Relaxed point defects in Hf2GaN (P63/mmc)

Each is one defect in a periodic cell, named by the atoms that it adds and removes. Nearby atoms may have rearranged, and its site needn't be the most stable one. Unless it was free, the lattice is the bulk crystal's, which may come from another functional.

P in place of one N atom (Ga18Hf36N17P), relaxed in r2SCAN:
72
Lattice="-9.6138 0 0 4.8069 -8.3258 0 0 0 13.8295" pbc="T T T"
N -3.191 -5.526 0
N 3.191 -5.526 0
N -4.807 -2.775 0.014
N -1.616 -2.799 0
N 1.616 -2.799 0
N -6.381 0 0
N -3.232 0 0
P 0 0 0
Hf 0 -7.394 1.269
Hf -3.091 -7.335 1.344
Hf 3.091 -7.335 1.344
Hf -4.807 -4.62 1.271
Hf -1.596 -4.629 1.269
Hf 1.596 -4.629 1.269
Hf 0 -1.981 1.344
Hf -6.404 -1.853 1.271
Hf -3.21 -1.853 1.271
Ga -4.807 -6.446 3.47
Ga -1.532 -6.435 3.495
Ga 1.532 -6.435 3.495
Ga 0 -3.782 3.495
Ga -6.41 -3.701 3.466
Ga -3.204 -3.701 3.466
Ga -7.986 -0.94 3.47
Ga -4.807 -0.925 3.466
Ga -1.628 -0.94 3.47
Hf -3.206 -7.402 5.641
Hf 3.206 -7.402 5.641
Hf 0 -1.848 5.641
Hf 0 -7.404 5.668
Hf -4.807 -4.624 5.657
Hf -1.605 -4.624 5.668
Hf 1.605 -4.624 5.668
Hf -6.408 -1.851 5.657
Hf -3.205 -1.851 5.657
N -3.21 -5.56 6.915
N 0 -5.551 6.917
N 3.21 -5.56 6.915
N -4.807 -2.775 6.913
N -1.597 -2.766 6.915
N 1.597 -2.766 6.915
N -6.42 0 6.915
N -3.194 0 6.915
N 0 0 6.915
Hf -4.807 -6.477 8.188
Hf -1.601 -6.475 8.172
Hf 1.601 -6.475 8.172
Hf -6.412 -3.702 8.162
Hf -3.202 -3.702 8.162
Hf 0 -3.701 8.172
Hf -8.013 -0.924 8.188
Hf -4.807 -0.922 8.162
Hf -1.601 -0.924 8.188
Ga -4.807 -4.544 10.334
Ga -6.338 -1.891 10.334
Ga -3.275 -1.891 10.334
Ga -3.179 -7.386 10.359
Ga 0 -7.401 10.364
Ga 3.179 -7.386 10.359
Ga -1.603 -4.625 10.364
Ga 1.603 -4.625 10.364
Ga 0 -1.88 10.359
Hf -4.807 -6.345 12.486
Hf -7.898 -0.99 12.486
Hf -1.716 -0.99 12.486
Hf -1.597 -6.473 12.559
Hf 1.597 -6.473 12.559
Hf -6.403 -3.697 12.56
Hf -3.211 -3.697 12.56
Hf 0 -3.706 12.559
Hf -4.807 -0.932 12.56
N 0 -5.551 13.816

Re in place of one Hf atom (Ga18Hf35N18Re), relaxed in r2SCAN:
72
Lattice="-9.6138 0 0 4.8069 -8.3258 0 0 0 13.8295" pbc="T T T"
N -3.191 -5.543 0
N 3.191 -5.543 0
N 0 -0.015 0
Hf -3.202 -7.402 1.265
Hf 0 -7.398 1.262
Hf 3.202 -7.402 1.265
Hf -4.807 -4.623 1.265
Hf -1.604 -4.626 1.257
Hf 1.604 -4.626 1.257
Hf -6.412 -1.852 1.262
Hf -3.202 -1.852 1.262
Hf 0 -1.848 1.257
Ga 0 -3.7 3.442
Ga -4.807 -6.476 3.46
Ga -1.62 -6.469 3.466
Ga 1.62 -6.469 3.466
Ga -6.406 -3.719 3.466
Ga -3.208 -3.719 3.466
Ga -8.026 -0.913 3.466
Ga -4.807 -0.925 3.46
Ga -1.588 -0.913 3.466
Hf -3.223 -7.39 5.674
Hf 0 -7.398 5.656
Hf 3.223 -7.39 5.674
Hf -4.807 -4.647 5.674
Hf -1.583 -4.614 5.653
Hf 1.583 -4.614 5.653
Hf -6.411 -1.851 5.656
Hf -3.202 -1.851 5.656
Hf 0 -1.873 5.653
N -1.623 -8.314 6.927
N 1.623 -8.314 6.927
N 0 -5.57 6.939
N -3.189 -5.542 6.902
N 3.189 -5.542 6.902
N -7.995 -2.766 6.939
N -4.807 -2.799 6.927
N -1.619 -2.766 6.939
N 0 -0.018 6.902
Re -4.807 -6.476 8.192
Hf -1.636 -6.472 8.193
Hf 1.636 -6.472 8.193
Hf -6.395 -3.731 8.193
Hf -3.218 -3.731 8.193
Hf 0 -3.7 8.166
Hf -8.031 -0.898 8.193
Hf -4.807 -0.925 8.155
Hf -1.582 -0.898 8.193
Ga -3.334 -7.326 10.344
Ga 3.334 -7.326 10.344
Ga -4.807 -4.775 10.344
Ga 0 -7.447 10.36
Ga -1.568 -4.606 10.373
Ga 1.568 -4.606 10.373
Ga 0 -1.89 10.373
Ga -6.369 -1.827 10.36
Ga -3.245 -1.827 10.36
Hf -1.61 -6.476 12.538
Hf 1.61 -6.476 12.538
Hf -6.405 -3.706 12.538
Hf -3.209 -3.706 12.538
Hf -8.015 -0.918 12.538
Hf -1.599 -0.918 12.538
Hf -4.807 -6.476 12.63
Hf 0 -3.7 12.574
Hf -4.807 -0.925 12.574
N -1.605 -8.324 13.826
N 1.605 -8.324 13.826
N 0 -5.56 13.817
N -8.003 -2.771 13.817
N -4.807 -2.779 13.826
N -1.611 -2.771 13.817

Re in place of one Ga atom (Ga17Hf36N18Re), relaxed in r2SCAN:
72
Lattice="-9.6138 0 0 4.8069 -8.3258 0 0 0 13.8295" pbc="T T T"
N 0.004 -5.549 0.011
N -8.008 -2.773 0.011
N -4.804 -2.765 0.019
N -1.599 -2.773 0.011
N -6.399 -0.002 0.019
N -3.209 -0.002 0.02
Hf -3.241 -7.376 1.243
Hf 3.248 -7.376 1.244
Hf -4.803 -4.669 1.243
Hf 0.003 -7.392 1.293
Hf -1.599 -4.623 1.255
Hf 1.606 -4.624 1.257
Hf -6.412 -1.852 1.292
Hf -3.196 -1.852 1.293
Hf 0.003 -1.848 1.257
Re -4.803 -6.474 3.458
Ga -1.731 -6.443 3.459
Ga 1.737 -6.448 3.459
Ga -6.361 -3.825 3.459
Ga -3.24 -3.828 3.459
Ga 0.001 -3.7 3.459
Ga -4.804 -0.923 3.459
Ga -8.095 -0.822 3.459
Ga -1.511 -0.822 3.459
Hf 0.003 -7.392 5.625
Hf -6.412 -1.852 5.626
Hf -3.196 -1.852 5.625
Hf -3.241 -7.375 5.674
Hf 3.248 -7.376 5.673
Hf -4.803 -4.669 5.674
Hf -1.599 -4.623 5.662
Hf 1.606 -4.624 5.66
Hf 0.004 -1.848 5.661
N -3.193 -5.544 6.936
N 0.004 -5.549 6.907
N 3.2 -5.544 6.935
N -8.008 -2.773 6.906
N -4.803 -2.765 6.898
N -1.599 -2.773 6.907
N -6.399 -0.002 6.898
N -3.208 -0.002 6.898
N 0.003 -0.008 6.935
Hf -4.804 -6.474 8.21
Hf -1.59 -6.476 8.18
Hf 1.597 -6.476 8.18
Hf -6.408 -3.69 8.18
Hf -3.199 -3.69 8.18
Hf 0.004 -3.698 8.181
Hf -8.002 -0.929 8.18
Hf -4.803 -0.923 8.156
Hf -1.605 -0.929 8.18
Ga -3.184 -7.408 10.373
Ga 0.004 -7.414 10.373
Ga 3.19 -7.409 10.373
Ga -4.803 -4.604 10.373
Ga -1.601 -4.625 10.373
Ga 1.609 -4.626 10.373
Ga -6.392 -1.841 10.373
Ga -3.214 -1.841 10.373
Ga 0.003 -1.845 10.373
Hf -4.804 -6.474 12.538
Hf -1.59 -6.476 12.567
Hf 1.597 -6.476 12.567
Hf -6.408 -3.69 12.567
Hf -3.199 -3.69 12.567
Hf 0.004 -3.698 12.566
Hf -8.002 -0.929 12.566
Hf -4.804 -0.923 12.59
Hf -1.605 -0.929 12.567
N -3.193 -5.544 13.811
N 3.2 -5.544 13.812
N 0.003 -0.008 13.812

Re in place of one N atom (Ga18Hf36N17Re), relaxed in r2SCAN:
72
Lattice="-9.6138 0 0 4.8069 -8.3258 0 0 0 13.8295" pbc="T T T"
Re -3.003 -7.285 0.873
Hf -3.214 -1.855 1.147
Hf -0.038 -7.385 1.154
Hf 3.201 -7.44 1.201
Hf -4.769 -4.679 1.197
Hf -1.608 -4.666 1.154
Hf -6.437 -1.79 1.197
Hf -0.036 -1.832 1.2
Hf 1.642 -4.603 1.3
Hf -4.161 -7.952 3.169
Ga -1.788 -6.583 3.387
Ga 1.244 -6.486 3.403
Ga -5.924 -5.829 3.431
Ga -0.189 -4.003 3.403
Ga -2.998 -3.661 3.416
Ga -5.805 -3.351 3.402
Ga -8.01 -2.215 3.431
Ga -1.797 -1.038 3.409
Ga -4.669 -0.766 3.416
Hf 1.658 -4.593 5.503
Hf 3.229 -7.42 5.611
Hf -4.769 -4.626 5.649
Hf -6.39 -1.818 5.649
Hf -0.005 -1.82 5.612
Hf -0.003 -7.396 5.676
Hf -1.599 -4.631 5.676
Hf -3.219 -1.859 5.673
Hf -3.162 -7.377 5.775
N 1.602 -8.322 6.917
N -6.397 -5.543 6.896
N 0.035 -5.531 6.897
N -7.998 -2.769 6.896
N -4.805 -2.774 6.944
N -1.598 -2.778 6.917
N -3.19 -5.523 6.955
N -6.378 -0.001 6.955
N -0.006 -0.003 6.956
Hf 1.623 -6.455 8.123
Hf 0.028 -3.693 8.123
Hf -4.804 -6.472 8.17
Hf -1.58 -6.463 8.211
Hf -6.412 -3.702 8.152
Hf -3.197 -3.701 8.198
Hf -8.007 -0.924 8.17
Hf -4.803 -0.919 8.198
Hf -1.599 -0.923 8.16
Ga -3.258 -7.432 10.333
Ga 0.084 -7.372 10.333
Ga 3.219 -7.394 10.326
Ga -4.851 -4.681 10.346
Ga -1.535 -4.567 10.333
Ga 1.595 -4.63 10.337
Ga -6.48 -1.861 10.346
Ga -3.157 -1.823 10.32
Ga 0.013 -1.841 10.326
Hf -1.596 -6.472 12.449
Hf -4.796 -6.51 12.533
Hf 1.656 -6.48 12.546
Hf -6.412 -3.702 12.522
Hf -3.213 -3.687 12.458
Hf 0.023 -3.652 12.546
Hf -8.036 -0.898 12.533
Hf -4.8 -0.939 12.458
Hf -1.63 -0.941 12.495
N -3.189 -5.463 13.662
N 0.03 -5.533 13.72
N -6.325 -0.03 13.661
N 1.548 -8.324 13.756
N -6.386 -5.523 13.777
N -7.976 -2.769 13.777
N -4.822 -2.784 13.757
N -1.628 -2.823 13.756

Ru in place of one Hf atom (Ga18Hf35N18Ru), relaxed in r2SCAN:
72
Lattice="-9.6138 0 0 4.8069 -8.3258 0 0 0 13.8295" pbc="T T T"
N -1.601 -8.323 0.001
N 1.608 -8.323 0.001
N -4.803 -2.775 0.001
Hf -3.2 -7.4 1.263
Hf 0.003 -7.396 1.263
Hf 3.207 -7.4 1.263
Hf -4.803 -4.622 1.263
Hf -1.601 -4.625 1.257
Hf 1.608 -4.625 1.257
Hf -6.408 -1.849 1.264
Hf -3.199 -1.85 1.263
Hf 0.004 -1.846 1.257
Ga 0.004 -3.698 3.428
Ga -4.803 -6.474 3.467
Ga -1.626 -6.468 3.468
Ga 1.633 -6.468 3.468
Ga -6.397 -3.726 3.468
Ga -3.21 -3.725 3.468
Ga -8.028 -0.902 3.468
Ga -4.803 -0.923 3.459
Ga -1.58 -0.902 3.468
Hf -1.564 -4.603 5.64
Hf 1.571 -4.604 5.64
Hf 0.004 -1.888 5.64
Hf -3.226 -7.385 5.687
Hf 0.004 -7.394 5.655
Hf 3.233 -7.385 5.687
Hf -4.803 -4.652 5.687
Hf -6.41 -1.851 5.655
Hf -3.197 -1.851 5.655
N -1.622 -8.311 6.927
N 1.629 -8.311 6.927
N 0.004 -5.567 6.939
N -3.177 -5.535 6.916
N 3.185 -5.535 6.916
N -7.992 -2.764 6.939
N -4.803 -2.799 6.927
N -1.615 -2.764 6.939
N 0.004 -0.025 6.916
Hf -4.803 -0.923 8.147
Hf -1.632 -6.465 8.179
Hf 1.639 -6.465 8.179
Hf -6.397 -3.731 8.179
Hf -3.21 -3.731 8.179
Hf 0.004 -3.698 8.168
Hf -8.032 -0.899 8.179
Hf -1.575 -0.899 8.179
Ru -4.804 -6.474 8.314
Ga 0.002 -7.447 10.356
Ga -3.3 -7.342 10.351
Ga 3.306 -7.342 10.351
Ga -4.804 -4.738 10.351
Ga -1.586 -4.616 10.369
Ga 1.592 -4.616 10.37
Ga 0.003 -1.864 10.37
Ga -6.365 -1.825 10.356
Ga -3.243 -1.825 10.356
Hf -1.606 -6.474 12.545
Hf 1.612 -6.474 12.545
Hf -6.402 -3.704 12.545
Hf -3.205 -3.704 12.545
Hf -8.011 -0.917 12.545
Hf -1.596 -0.917 12.545
Hf -4.804 -6.474 12.626
Hf 0.003 -3.698 12.565
Hf -4.804 -0.923 12.574
N 0.003 -5.554 13.814
N -3.188 -5.541 13.827
N 3.195 -5.541 13.827
N -8.003 -2.77 13.814
N -1.604 -2.77 13.814
N 0.004 -0.013 13.827

Ru in place of one Ga atom (Ga17Hf36N18Ru), relaxed in r2SCAN:
72
Lattice="-9.6138 0 0 4.8069 -8.3258 0 0 0 13.8295" pbc="T T T"
N 0 -5.552 0.006
N -8.01 -2.774 0.006
N -4.807 -2.771 0.028
N -1.604 -2.774 0.006
N -6.406 -0.002 0.028
N -3.208 -0.002 0.028
Hf -3.243 -7.379 1.24
Hf 3.243 -7.379 1.24
Hf -4.807 -4.67 1.24
Hf 0 -7.391 1.297
Hf -1.6 -4.624 1.253
Hf 1.6 -4.624 1.253
Hf -6.417 -1.855 1.297
Hf -3.196 -1.855 1.297
Hf 0 -1.853 1.253
Ru -4.807 -6.476 3.457
Ga -1.745 -6.441 3.457
Ga 1.745 -6.441 3.457
Ga -6.368 -3.841 3.457
Ga -3.246 -3.841 3.457
Ga 0 -3.7 3.457
Ga -4.807 -0.925 3.457
Ga -8.113 -0.819 3.457
Ga -1.501 -0.819 3.457
Hf 0 -7.391 5.618
Hf -6.417 -1.855 5.618
Hf -3.196 -1.855 5.618
Hf -3.243 -7.379 5.675
Hf 3.243 -7.379 5.675
Hf -4.807 -4.67 5.675
Hf -1.6 -4.624 5.661
Hf 1.6 -4.624 5.661
Hf 0 -1.853 5.661
N 0 -5.552 6.909
N -3.191 -5.543 6.925
N 3.191 -5.543 6.925
N -8.01 -2.774 6.909
N -4.807 -2.771 6.886
N -1.604 -2.774 6.909
N -6.406 -0.002 6.886
N -3.208 -0.002 6.886
N 0 -0.015 6.925
Hf -4.807 -0.925 8.149
Hf -4.807 -6.476 8.195
Hf -1.596 -6.48 8.178
Hf 1.596 -6.48 8.178
Hf -6.409 -3.693 8.178
Hf -3.205 -3.693 8.178
Hf 0 -3.7 8.178
Hf -8.005 -0.929 8.178
Hf -1.609 -0.929 8.178
Ga -3.193 -7.407 10.372
Ga 0 -7.423 10.372
Ga 3.193 -7.407 10.372
Ga -4.807 -4.613 10.372
Ga -1.608 -4.629 10.372
Ga 1.608 -4.629 10.372
Ga -6.39 -1.839 10.372
Ga -3.224 -1.839 10.372
Ga 0 -1.843 10.372
Hf -4.807 -6.476 12.549
Hf -1.596 -6.48 12.566
Hf 1.596 -6.48 12.566
Hf -6.409 -3.693 12.566
Hf -3.205 -3.693 12.566
Hf 0 -3.7 12.566
Hf -8.005 -0.929 12.566
Hf -4.807 -0.925 12.595
Hf -1.609 -0.929 12.566
N -3.191 -5.543 13.819
N 3.191 -5.543 13.819
N 0 -0.015 13.819

Ru in place of one N atom (Ga18Hf36N17Ru), relaxed in r2SCAN:
72
Lattice="-9.6138 0 0 4.8069 -8.3258 0 0 0 13.8295" pbc="T T T"
Ru -3.284 -7.611 0.983
Hf -6.462 -1.837 1.124
Hf -3.204 -1.842 1.149
Hf 0.001 -1.821 1.125
Hf -0.09 -7.456 1.197
Hf 3.255 -7.468 1.195
Hf -4.783 -4.67 1.181
Hf -1.649 -4.65 1.194
Hf 1.585 -4.712 1.294
Hf -3.251 -6.359 3.194
Ga 1.591 -7.229 3.385
Ga -0.509 -5.868 3.42
Ga -5.97 -5.842 3.421
Ga -3.228 -3.52 3.395
Ga -6.627 -3.397 3.401
Ga 0.156 -3.392 3.383
Ga -1.544 -1.155 3.427
Ga -4.915 -1.146 3.408
Ga -8.045 -0.774 3.402
Hf 1.583 -4.721 5.497
Hf -0.034 -7.466 5.634
Hf 3.215 -7.46 5.628
Hf -4.793 -4.67 5.623
Hf -1.651 -4.668 5.611
Hf -6.426 -1.885 5.685
Hf -3.228 -1.873 5.663
Hf -0.006 -1.885 5.675
Hf -3.213 -7.477 5.789
N -0.02 -5.595 6.892
N 3.191 -5.591 6.892
N 1.59 -2.855 6.9
N -4.824 -2.815 6.929
N -1.62 -2.817 6.911
N -0.026 -0.053 6.944
N -3.223 -0.039 6.916
N -3.218 -5.572 6.976
N -6.402 -0.058 6.959
Hf 1.588 -6.505 8.117
Hf -6.43 -3.762 8.145
Hf -0.014 -3.763 8.123
Hf -4.829 -6.517 8.173
Hf -1.611 -6.516 8.172
Hf -3.218 -3.734 8.182
Hf -8.027 -0.985 8.213
Hf -4.82 -0.963 8.199
Hf -1.615 -0.962 8.167
Ga -3.259 -7.431 10.339
Ga 0.027 -7.382 10.342
Ga 3.175 -7.414 10.333
Ga -4.845 -4.714 10.341
Ga -1.585 -4.681 10.34
Ga 1.569 -4.678 10.332
Ga -6.434 -1.94 10.334
Ga -3.158 -1.857 10.321
Ga -0.047 -1.935 10.322
Hf -8.031 -0.992 12.447
Hf -4.794 -0.972 12.449
Hf -4.822 -6.513 12.533
Hf -1.66 -6.531 12.538
Hf -6.419 -3.754 12.517
Hf -3.223 -3.693 12.461
Hf -0.018 -3.727 12.54
Hf -1.631 -0.965 12.492
Hf 1.608 -6.516 12.553
N -0.04 -5.602 13.745
N -3.216 -5.545 13.7
N -4.831 -2.799 13.749
N -6.386 -0.06 13.668
N 3.199 -5.578 13.783
N -1.639 -2.842 13.753
N 1.6 -2.847 13.769
N -3.271 -0.013 13.759
